Relaxed surfaces of RuSn (P213)

Miller indices refer to the conventional cell with roughly a = 5.2 Å. A slab's termination, or an adsorbate's site, needn't be the most stable one. Unless it was free, the lattice is the bulk crystal's, which may come from another functional.

A (210) slab (20 Ru and 20 Sn atoms), relaxed in r2SCAN:
40
Lattice="5.1566 0 0 0 11.5304 0 0 0 26.3603" pbc="T T F"
Sn 2.976 1.801 7.374
Sn 1.975 5.97 7.936
Ru 0.412 1.887 8.357
Ru 2.219 11.008 8.541
Ru 4.559 6.42 8.952
Sn 4.811 11.009 8.998
Ru 3.147 3.793 9.101
Sn 2.983 8.553 9.306
Sn 0.49 4.079 9.832
Sn 2.166 1.395 10.318
Ru 0.57 8.947 10.507
Ru 1.958 6.18 10.653
Ru 4.626 1.949 11.179
Ru 3.188 10.586 11.243
Sn 4.647 6.723 11.51
Sn 3.045 3.998 11.834
Sn 0.479 11.019 12.197
Sn 2.137 8.292 12.512
Ru 0.562 4.357 12.773
Ru 2.023 1.527 12.963
Ru 4.601 8.85 13.398
Ru 3.14 6.021 13.587
Sn 4.715 2.086 13.848
Sn 3.057 10.889 14.163
Sn 0.466 6.379 14.526
Sn 2.069 3.654 14.851
Ru 0.61 11.322 15.117
Ru 2.048 8.428 15.181
Ru 4.537 4.198 15.707
Ru 3.148 1.431 15.854
Sn 4.744 8.982 16.043
Sn 3.068 6.298 16.529
Sn 0.405 1.824 17.055
Ru 0.569 6.584 17.259
Ru 1.981 3.957 17.409
Sn 2.233 10.898 17.363
Ru 4.798 10.9 17.82
Ru 2.99 8.491 18.003
Sn 4.554 4.408 18.425
Sn 0.398 8.576 18.986
